Relaxed surfaces of SnBeAs2 (P-4m2)

Miller indices refer to the conventional cell with roughly a = 4.0 Å, c = 5.5 Å. A slab's termination, or an adsorbate's site, needn't be the most stable one. Unless it was free, the lattice is the bulk crystal's, which may come from another functional.

A (001) slab (12 As, 6 Be and 6 Sn atoms), relaxed in r2SCAN:
24
Lattice="5.6671 0 0 0 5.6671 0 0 0 31.0278" pbc="T T F"
Be 2.834 0 8.234
As 4.325 1.491 8.212
As 1.343 4.176 8.212
Sn 0 0 9.921
Sn 2.834 2.834 9.921
As 1.411 1.423 11.591
As 4.257 4.244 11.591
Be 2.834 0 12.714
Be 0 2.834 12.729
As 4.248 1.415 13.854
As 1.419 4.252 13.854
Sn 0 0 15.514
Sn 2.834 2.834 15.514
As 1.415 1.419 17.174
As 4.252 4.248 17.174
Be 2.834 0 18.299
Be 0 2.834 18.313
As 4.244 1.411 19.436
As 1.423 4.257 19.436
Sn 0 0 21.107
Sn 2.834 2.834 21.107
As 1.491 1.343 22.816
Be 0 2.834 22.794
As 4.176 4.325 22.816

A (101) slab (10 As, 5 Be and 5 Sn atoms), relaxed in r2SCAN with the first 7 atoms held:
20
Lattice="4.0073 0 0 0 6.872 0 0 0 28.2697" pbc="T T F"
As 2.004 5.884 11.363
Sn 0 2.198 13.651
Be 2.004 5.634 13.651
As 0 6.553 14.31
As 2.004 3.547 14.619
Be 2.004 3.298 16.906
Sn 0 6.734 16.906
Sn 0 0.216 6.816
Be 2.004 3.454 7.71
As 0 4.504 7.708
As 2.004 1.302 8.173
Sn 0 4.565 10.342
Be 2.004 1.098 10.444
As 0 2.04 11.047
As 0 4.216 17.559
As 2.004 1.244 17.886
Be 2.004 0.823 20.2
Sn 0 4.427 20.203
As 0 1.81 20.486
As 2.004 5.688 21.264

A (110) slab (24 As, 12 Be and 12 Sn atoms), relaxed in r2SCAN:
48
Lattice="5.6671 0 0 0 11.1652 0 0 0 31.2814" pbc="T T F"
As 3.59 0.991 7.233
As 2.077 10.175 7.233
Sn 0 5.583 8.21
Sn 0 0 8.503
Be 3.088 2.292 8.959
Be 2.579 8.874 8.959
As 4.353 3.938 9.883
As 1.314 7.227 9.883
As 1.283 1.693 10.069
As 4.384 9.472 10.069
Sn 2.834 5.583 11.292
Sn 2.834 0 11.371
Be 5.636 2.841 11.479
Be 0.031 8.325 11.479
As 4.22 1.666 12.829
As 1.433 3.96 12.8
As 4.234 7.205 12.8
As 1.447 9.499 12.829
Sn 0 0 14.216
Be 2.82 2.801 14.229
Sn 0 5.583 14.238
Be 2.847 8.364 14.229
As 1.409 1.669 15.637
As 4.242 3.913 15.645
As 1.425 7.252 15.645
As 4.258 9.496 15.637
Sn 2.834 0 17.043
Be 5.654 2.781 17.053
Sn 2.834 5.583 17.066
Be 0.014 8.384 17.053
As 4.267 1.622 18.481
As 1.387 3.916 18.453
As 4.281 7.249 18.453
As 1.4 9.543 18.481
Be 2.803 2.742 19.802
Be 2.864 8.423 19.802
Sn 0 5.583 19.911
Sn 0 0 19.989
As 4.117 3.89 21.212
As 1.55 7.276 21.212
As 1.52 1.644 21.399
As 4.147 9.521 21.399
Be 0.254 3.291 22.323
Be 5.413 7.874 22.323
Sn 2.834 5.583 22.778
Sn 2.834 0 23.072
As 0.757 4.592 24.049
As 4.91 6.573 24.049

A (112) slab (14 As, 7 Be and 7 Sn atoms), relaxed in r2SCAN:
28
Lattice="5.6671 0 0 0 7.955 0 0 0 26.588" pbc="T T F"
As 4.325 1.75 7.033
As 4.046 6.144 7.248
Sn 5.348 4.036 7.718
Be 5.365 7.852 7.817
As 1.498 7.638 9.108
Sn 2.901 1.881 9.24
Be 2.947 5.865 9.274
As 1.518 4.08 9.53
As 4.318 5.668 11.112
Be 0.051 3.852 11.328
Sn 0.077 7.841 11.303
As 4.294 2.045 11.467
As 1.486 3.641 13.106
Be 2.902 1.839 13.294
Sn 2.911 5.817 13.294
As 1.486 0.037 13.482
As 4.294 1.634 15.121
Sn 0.077 3.793 15.285
Be 0.051 7.781 15.26
As 4.318 5.966 15.476
As 1.518 7.554 17.058
Sn 2.901 1.798 17.348
Be 2.947 5.768 17.314
As 1.498 3.996 17.48
Be 5.365 3.782 18.771
Sn 5.348 7.597 18.87
As 4.046 5.49 19.34
As 4.325 1.928 19.555

A (311) slab (18 As, 9 Be and 9 Sn atoms), relaxed in r2SCAN with the first 14 atoms held:
36
Lattice="6.872 0 0 0.1384 10.5564 0 0 0 25.0345" pbc="T T F"
Be 5.773 5.294 10.48
As 0.319 9.676 10.847
Sn 4.674 9.066 11.098
As 5.523 3.177 11.348
Be 3.436 2.282 11.716
As 4.854 6.664 12.083
Sn 2.337 6.054 12.334
As 3.187 0.166 12.584
Be 1.238 9.826 12.951
As 2.517 3.653 13.319
Sn 6.872 3.042 13.569
As 0.988 7.71 13.82
Be 5.773 6.815 14.187
As 0.18 0.641 14.555
As 6.919 9.181 7.159
As 5.739 0.86 7.453
Sn 4.994 7.676 7.82
As 5.063 5.12 8.196
Be 3.783 0.601 8.465
Sn 2.61 4.602 8.791
As 3.158 9.136 8.854
Be 1.041 8.397 9.194
As 2.522 2.13 9.562
Sn 6.806 1.476 9.774
As 0.954 6.211 9.978
Sn 4.482 0.159 14.894
As 5.603 4.707 15.16
Be 3.475 3.81 15.49
As 4.699 8.187 15.649
Sn 2.177 7.51 16.213
Be 1.375 0.587 16.446
As 3.281 1.761 16.499
Sn 0.48 3.605 16.983
Be 6.226 8.763 17.019
As 2.582 5.139 17.167
As 1.205 9.357 17.801

A (203) slab (32 As, 16 Be and 16 Sn atoms), relaxed in r2SCAN with the first 24 atoms held:
64
Lattice="8.0146 0 0 0 16.4069 0 0 0 25.041" pbc="T T F"
Be 2.004 0.431 10.549
Be 6.011 0.431 10.549
As 2.004 14.6 11.083
As 6.011 14.6 11.083
Sn 0 3.799 11.231
Sn 4.007 3.799 11.231
As 0 1.201 11.378
As 4.007 1.201 11.378
Be 2.004 7.167 11.912
Be 6.011 7.167 11.912
As 2.004 4.929 12.447
As 6.011 4.929 12.447
Sn 0 10.534 12.594
Sn 4.007 10.534 12.594
As 0 7.937 12.741
As 4.007 7.937 12.741
Be 2.004 13.902 13.276
Be 6.011 13.902 13.276
As 2.004 11.664 13.81
As 6.011 11.664 13.81
Sn 0 0.863 13.958
Sn 4.007 0.863 13.958
As 0 14.672 14.105
As 4.007 14.672 14.105
Sn 4.127 0.128 6.593
As 4.782 13.914 7.218
As 7.249 13.929 7.246
Sn 7.908 16.398 7.767
Sn 0.014 6.999 8.117
Sn 3.99 6.998 8.112
As 2.174 1.008 8.329
As 5.805 1.233 8.394
Be 1.996 3.258 8.366
Be 6.021 3.413 8.4
As 0.029 4.31 8.62
As 3.979 4.311 8.618
As 2.005 7.746 9.718
As 6.007 7.718 9.703
Be 2.022 9.925 9.706
Be 5.99 9.904 9.692
Sn 7.971 13.487 9.842
Sn 4.063 13.563 9.755
As 4.009 10.932 9.939
As 8.011 10.872 9.921
Be 2.003 4.39 14.699
Be 6.009 4.39 14.7
As 2.003 2.068 15.169
As 6.011 2.07 15.165
As 4.006 5.057 15.381
As 8.013 5.059 15.374
Sn 4.007 7.65 15.4
Sn 8.013 7.654 15.4
Be 2.001 10.843 15.995
Be 6.011 10.845 15.994
As 0 11.622 16.648
As 4.006 11.625 16.636
Be 2.004 0.555 16.668
Be 6.011 0.556 16.661
As 2.004 8.694 16.664
As 6.009 8.696 16.665
Sn 0.006 14.206 16.698
Sn 4.001 14.209 16.7
As 2.003 15.346 18.013
As 6.012 15.343 17.999

A (213) slab (16 As, 8 Be and 8 Sn atoms), relaxed in r2SCAN with the first 13 atoms held:
32
Lattice="7.955 0 0 2.0186 8.7302 0 0 0 23.822" pbc="T T F"
As 3.762 3.729 9.861
As 8.111 3.643 10.228
Be 1.959 7.824 11.013
Sn 5.936 7.824 11.013
As 1.743 0.517 11.152
As 6.092 0.431 11.519
Sn 3.918 4.612 12.303
Be 7.895 4.612 12.303
As 1.743 6.035 12.443
As 6.092 5.949 12.81
Sn 1.899 1.4 13.594
Be 5.877 1.4 13.594
As 7.68 2.823 13.733
As 5.783 1.392 7.236
As 2.241 1.645 7.489
Sn 0.136 0.267 7.693
Be 3.916 0.192 7.772
Sn 7.982 5.218 8.031
As 5.861 6.852 8.56
Be 3.985 5.758 8.947
As 2.03 6.764 8.976
Be 1.921 2.29 9.708
Sn 5.953 2.315 9.681
As 4.087 2.727 14.09
As 7.661 8.261 14.788
Be 5.832 6.941 14.917
Sn 1.984 6.995 14.94
As 4.12 8.366 15.506
Be 3.876 4.195 15.74
Sn 7.722 4.247 15.892
As 5.569 5.359 16.592
As 2.064 5.075 16.746

A (302) slab (18 As, 9 Be and 9 Sn atoms), relaxed in r2SCAN with the first 14 atoms held:
36
Lattice="4.0073 0 0 0 18.5667 0 0 0 25.2383" pbc="T T F"
Be 2.004 18.49 10.755
As 2.004 4.803 10.869
As 0 0.944 11.243
Sn 0 15.107 11.357
Be 2.004 11.724 11.96
As 2.004 16.605 12.074
As 0 12.745 12.448
Sn 0 8.342 12.562
Be 2.004 4.959 13.165
As 2.004 9.839 13.279
As 0 5.979 13.653
Sn 0 1.576 13.767
Be 2.004 16.76 14.369
As 2.004 3.074 14.484
Sn 0 16.882 7.359
As 0 2.677 7.563
Be 2.004 1.714 7.782
Sn 0 10.176 8.541
As 2.004 18.178 8.521
As 0 14.551 8.774
Be 2.004 13.52 8.925
As 2.004 11.461 9.705
As 0 7.848 9.931
Be 2.004 6.844 10.016
Sn 0 3.32 10.06
As 0 17.743 14.869
Sn 0 13.465 15.018
Be 2.004 9.95 15.616
As 0 10.968 15.783
As 2.004 14.941 15.764
Sn 0 6.732 16.204
Be 2.004 3.302 16.792
As 2.004 8.16 17.018
Sn 0 0.364 17.147
As 0 4.261 17.071
As 2.004 1.451 18.299

A (312) slab (18 As, 9 Be and 9 Sn atoms), relaxed in r2SCAN with the first 12 atoms held:
36
Lattice="7.955 0 0 -0.1195 9.7665 0 0 0 23.7296" pbc="T T F"
As 0.156 7.528 10.602
Be 0.06 0.049 10.711
Sn 4.037 0.049 10.711
As 3.762 7.221 10.82
As 6.212 1.025 11.755
Sn 2.019 3.313 11.865
Be 5.996 3.313 11.865
As 1.863 0.718 11.974
As 4.193 4.289 12.909
Sn 0 6.577 13.019
Be 3.978 6.577 13.019
As 7.799 3.982 13.128
As 6.579 7.479 7.107
As 1.098 7.076 7.238
Sn 1.829 9.459 7.722
Sn 0.012 3.554 7.867
Be 6.119 9.533 7.86
As 4.257 0.923 8.177
As 7.88 0.989 8.616
Be 4.026 3.146 8.908
As 2.146 4.245 9.38
Sn 5.944 6.557 9.508
As 5.964 3.934 9.642
Be 1.908 6.539 9.576
Be 2.164 0.041 14.192
As 5.748 7.305 14.232
As 2.205 7.496 14.167
Sn 6.018 0.172 14.272
As 0.376 1.167 14.963
Be 0.087 3.338 15.411
Sn 4.073 3.355 15.383
As 3.86 0.741 15.553
Be 6.482 6.129 15.906
Sn 1.061 6.193 16.186
As 6.263 4.119 16.576
As 1.923 3.872 16.772

A (212) slab (14 As, 7 Be and 7 Sn atoms), relaxed in r2SCAN with the first 10 atoms held:
28
Lattice="6.872 0 0 -2.3368 8.6505 0 0 0 24.9792" pbc="T T F"
As 2.018 1.473 10.767
Be -1.238 8.019 10.91
Sn 2.198 6.163 11.664
As 3.547 8.384 11.807
As -0.319 6.411 12.275
Be 5.634 4.307 12.418
Sn 2.198 2.45 13.172
As 3.547 4.671 13.315
As -0.319 2.698 13.783
Be 5.634 0.594 13.926
As 4.582 0.211 7.738
Sn 0.32 0.77 7.956
Sn 4.66 4.853 8.224
Be 1.262 6.994 8.496
As -0.941 7.164 8.799
As 2.154 5.099 9.22
Be 1.049 3.184 9.692
Sn 4.546 1.243 10.108
As 5.807 3.529 10.271
As 3.576 0.813 14.71
Sn -0.187 7.236 14.783
Be 2.963 4.984 15.474
As 4.427 8.214 15.683
Sn -0.2 3.427 16.305
Be 2.844 1.832 16.515
As 1.12 5.716 16.506
As 4.053 3.616 16.788
As 0.839 1.196 17.292

A (201) slab (14 As, 7 Be and 7 Sn atoms), relaxed in r2SCAN with the first 10 atoms held:
28
Lattice="4.0073 0 0 0 11.8626 0 0 0 27.0989" pbc="T T F"
As 0 1.661 11.294
Sn 0 9.155 11.855
As 2.004 10.718 12.415
Be 2.004 5.851 12.798
As 0 6.916 13.18
Sn 0 2.547 13.74
As 2.004 4.11 14.301
Be 2.004 11.106 14.683
As 0 0.308 15.066
Sn 0 7.801 15.626
As 0 2.982 7.44
Sn 0 10.527 7.663
Be 2.004 2.039 7.775
As 2.004 0.035 8.756
As 0 8.343 9.335
Be 2.004 7.338 9.523
Sn 0 3.862 9.863
As 2.004 5.39 10.563
Be 2.004 0.612 10.951
As 2.004 9.388 16.204
Be 2.004 4.383 16.583
As 0 5.489 16.945
Sn 0 1.247 17.55
As 2.004 2.778 18.175
Be 2.004 9.801 18.487
As 0 10.78 18.718
Sn 0 6.897 19.094
As 2.004 8.08 20.147

A (311) slab (18 As, 9 Be and 9 Sn atoms), relaxed in r2SCAN with the first 14 atoms held:
36
Lattice="6.872 0 0 0.1384 10.5564 0 0 0 25.1516" pbc="T T F"
Sn 2.337 6.054 10.597
As 3.187 0.166 10.847
Be 1.238 9.826 11.215
As 2.517 3.653 11.582
Sn 6.872 3.042 11.833
As 0.988 7.71 12.083
Be 5.773 6.815 12.451
As 0.18 0.641 12.818
Sn 4.535 0.031 13.068
As 5.523 4.699 13.319
Be 3.436 3.803 13.686
As 4.854 8.186 14.054
Sn 2.337 7.575 14.304
As 3.187 1.687 14.555
As 3.149 9.616 7.16
As 2.794 1.535 7.607
Be 1.487 8.362 8.107
As 1.25 6.119 8.238
Sn 0.42 1.579 8.475
Be 6.214 5.458 9.142
As 0.162 9.706 9.195
Sn 4.536 9.066 9.287
As 5.565 3.261 9.497
Be 3.437 2.199 9.934
As 4.847 6.717 10.375
Be 1.082 0.81 14.94
As 2.44 5.111 15.23
Sn 6.749 4.574 15.656
As 1.036 9.269 15.877
Be 5.828 8.265 16.175
Sn 4.793 1.184 16.53
As 0.262 2.174 16.643
Be 3.667 5.95 16.83
As 5.726 6.271 17.322
Sn 2.839 8.266 17.5
As 4.968 9.656 17.965

A (302) slab (18 As, 9 Be and 9 Sn atoms), relaxed in r2SCAN with the first 14 atoms held:
36
Lattice="4.0073 0 0 0 18.5667 0 0 0 25.01" pbc="T T F"
As 0 2.673 10.641
Sn 0 16.837 10.755
Be 2.004 13.454 11.357
As 2.004 18.334 11.471
As 0 14.475 11.845
Sn 0 10.071 11.96
Be 2.004 6.689 12.562
As 2.004 11.569 12.676
As 0 7.709 13.05
Sn 0 3.306 13.165
Be 2.004 18.49 13.767
As 2.004 4.803 13.881
As 0 0.944 14.255
Sn 0 15.107 14.369
Sn 0 0.143 7.633
As 2.004 1.709 7.824
Sn 0 11.821 7.901
As 0 16.161 8.119
Be 2.004 15.153 8.317
As 2.004 13.139 9.111
Sn 0 5.013 9.251
As 0 9.518 9.365
Be 2.004 8.47 9.522
Be 2.004 1.666 10.227
As 2.004 6.391 10.295
Be 2.004 11.66 15.013
As 2.004 16.622 15.022
As 0 12.664 15.256
Sn 0 8.421 15.618
Be 2.004 4.88 16.221
As 0 5.898 16.343
As 2.004 9.861 16.416
Sn 0 1.658 16.834
Be 2.004 17.325 17.132
As 2.004 3.101 17.62
As 0 17.811 17.865

A (201) slab (28 As, 14 Be and 14 Sn atoms), relaxed in r2SCAN with the first 22 atoms held:
56
Lattice="8.0146 0 0 0 11.8626 0 0 0 27.481" pbc="T T F"
Sn 0 9.155 11.473
Sn 4.007 9.155 11.473
As 2.004 10.718 12.033
As 6.011 10.718 12.033
Be 2.004 5.851 12.415
Be 6.011 5.851 12.415
As 0 6.916 12.798
As 4.007 6.916 12.798
Sn 0 2.547 13.358
Sn 4.007 2.547 13.358
As 2.004 4.11 13.919
As 6.011 4.11 13.919
Be 2.004 11.106 14.301
Be 6.011 11.106 14.301
As 0 0.308 14.683
As 4.007 0.308 14.683
Sn 0 7.801 15.244
Sn 4.007 7.801 15.244
As 2.004 9.364 15.805
As 6.011 9.364 15.805
Be 2.004 4.497 16.187
Be 6.011 4.497 16.187
Sn 4.007 11.014 7.249
Sn 0 10.355 7.286
As 0 1.849 7.443
As 1.722 0.257 8.414
As 6.293 0.257 8.414
As 4.007 8.524 8.902
As 0 8.267 8.996
Sn 4.007 3.757 9.107
Be 2.042 7.342 9.173
Be 5.972 7.342 9.173
Sn 0 3.822 9.498
As 2.091 5.334 10.139
As 5.923 5.334 10.139
Be 1.993 0.654 10.649
Be 6.022 0.654 10.649
As 4.007 1.712 10.891
As 0 1.682 10.997
As 0 5.531 16.645
As 4.007 5.542 16.577
Sn 0 0.925 17.242
Sn 4.007 0.99 17.185
As 1.977 2.647 17.534
As 6.038 2.647 17.534
Be 1.989 9.715 18.126
Be 6.026 9.715 18.126
As 4.007 10.683 18.558
As 0 10.683 18.661
Sn 0 6.949 18.826
Sn 4.007 6.455 19.026
Be 2.743 3.378 19.372
Be 5.272 3.378 19.372
As 2.072 8.037 19.777
As 5.942 8.037 19.777
As 4.007 4.345 20.736

A (203) slab (32 As, 16 Be and 16 Sn atoms), relaxed in r2SCAN with the first 22 atoms held:
64
Lattice="4.0073 0 0 0 32.8138 0 0 0 25.1881" pbc="T T F"
As 2.004 14.6 11.083
As 2.004 31.007 11.083
Sn 0 3.799 11.231
Sn 0 20.206 11.231
As 0 1.201 11.378
As 0 17.608 11.378
Be 2.004 7.167 11.912
Be 2.004 23.574 11.912
As 2.004 4.929 12.447
As 2.004 21.336 12.447
Sn 0 10.534 12.594
Sn 0 26.941 12.594
As 0 7.937 12.741
As 0 24.343 12.741
Be 2.004 13.902 13.276
Be 2.004 30.309 13.276
As 2.004 11.664 13.81
As 2.004 28.071 13.81
Sn 0 0.863 13.958
Sn 0 17.27 13.958
As 0 14.672 14.105
As 0 31.079 14.105
Sn 0 0.104 7.078
As 0 30.291 7.183
As 0 15.717 7.596
Sn 0 23.175 8.096
Sn 0 7.053 8.193
Be 2.004 19.339 8.34
Be 2.004 3.336 8.416
As 2.004 1.122 8.455
As 2.004 17.051 8.459
As 0 4.332 8.636
As 0 20.371 8.587
As 2.004 7.891 9.741
Be 2.004 10.089 9.663
Sn 0 13.8 9.665
As 2.004 24.019 9.667
Be 2.004 26.241 9.692
Sn 0 29.952 9.753
As 0 11.089 9.861
As 0 27.282 9.947
Be 2.004 0.401 10.636
Be 2.004 16.779 10.692
Be 2.004 4.352 14.62
Be 2.004 20.838 14.713
As 2.004 2.109 15.106
As 2.004 18.487 15.174
As 0 21.553 15.374
Sn 0 24.163 15.417
As 0 4.985 15.515
Sn 0 7.685 15.457
Be 2.004 10.866 16.005
Be 2.004 27.432 16.042
As 0 28.313 16.575
As 2.004 8.708 16.715
As 0 11.617 16.684
Sn 0 14.205 16.693
Be 2.004 16.957 16.655
As 2.004 25.235 16.673
Sn 0 30.934 16.776
Be 2.004 1.316 17.163
Sn 0 3.082 17.402
As 2.004 15.342 18.001
As 2.004 32.099 18.026

A (203) slab (32 As, 16 Be and 16 Sn atoms), relaxed in r2SCAN with the first 22 atoms held:
64
Lattice="4.0073 0 0 0 32.8138 0 0 0 25.1881" pbc="T T F"
As 2.004 14.6 11.083
As 2.004 31.007 11.083
Sn 0 3.799 11.231
Sn 0 20.206 11.231
As 0 1.201 11.378
As 0 17.608 11.378
Be 2.004 7.167 11.912
Be 2.004 23.574 11.912
As 2.004 4.929 12.447
As 2.004 21.336 12.447
Sn 0 10.534 12.594
Sn 0 26.941 12.594
As 0 7.937 12.741
As 0 24.343 12.741
Be 2.004 13.902 13.276
Be 2.004 30.309 13.276
As 2.004 11.664 13.81
As 2.004 28.071 13.81
Sn 0 0.863 13.958
Sn 0 17.27 13.958
As 0 14.672 14.105
As 0 31.079 14.105
Sn 0 0.025 7.208
As 0 30.246 7.181
As 0 15.711 7.596
Sn 0 23.163 8.099
Sn 0 7.09 8.168
Be 2.004 19.328 8.339
As 2.004 1.159 8.445
Be 2.004 3.383 8.41
As 2.004 17.043 8.461
As 0 4.37 8.643
As 0 20.362 8.585
Be 2.004 10.085 9.661
Sn 0 13.798 9.664
As 2.004 24.017 9.668
Be 2.004 26.233 9.685
As 2.004 7.89 9.751
Sn 0 29.938 9.762
As 0 11.088 9.859
As 0 27.273 9.941
Be 2.004 0.396 10.629
Be 2.004 16.778 10.692
Be 2.004 4.348 14.617
Be 2.004 20.837 14.714
As 2.004 2.112 15.087
As 2.004 18.488 15.174
As 0 21.55 15.377
Sn 0 24.162 15.417
As 0 4.977 15.522
Sn 0 7.675 15.453
Be 2.004 10.853 16.006
Be 2.004 27.427 16.04
As 0 28.331 16.569
As 2.004 8.698 16.717
As 0 11.623 16.669
Sn 0 14.212 16.695
Be 2.004 16.958 16.653
As 2.004 25.235 16.676
Sn 0 30.955 16.777
Be 2.004 1.358 17.179
Sn 0 3.063 17.406
As 2.004 15.345 18.005
As 2.004 32.122 18.024

A (211) slab (14 As, 7 Be and 7 Sn atoms), relaxed in r2SCAN with the first 12 atoms held:
28
Lattice="6.872 0 0 -2.1984 7.6452 0 0 0 25.0255" pbc="T T F"
As 3.187 1.203 10.553
As 2.517 4.763 10.714
Be 1.099 0.378 11.06
Sn 0 4.201 11.06
As -1.349 6.076 12.259
As 0.18 1.99 12.421
Sn 4.535 1.428 12.766
Be 3.436 5.251 12.766
As 3.187 3.303 13.965
As 2.517 6.863 14.127
Be 1.099 2.479 14.473
Sn 0 6.301 14.473
As 0.857 7.211 7.017
As 2.786 2.065 7.11
Sn 0.399 2.202 7.941
Be -0.826 6.198 8.087
As 5.566 4.049 8.708
As 4.678 7.573 9.075
Be 3.415 3.054 9.32
Sn 2.161 6.943 9.286
As 0.89 0.577 15.735
As 0.088 4.034 15.775
Be 3.463 7.324 16.242
Sn 4.386 3.578 16.317
Be 1.319 5.14 17.214
Sn 0.579 7.564 17.519
As 4.852 1.392 17.642
As 3.372 5.525 17.658
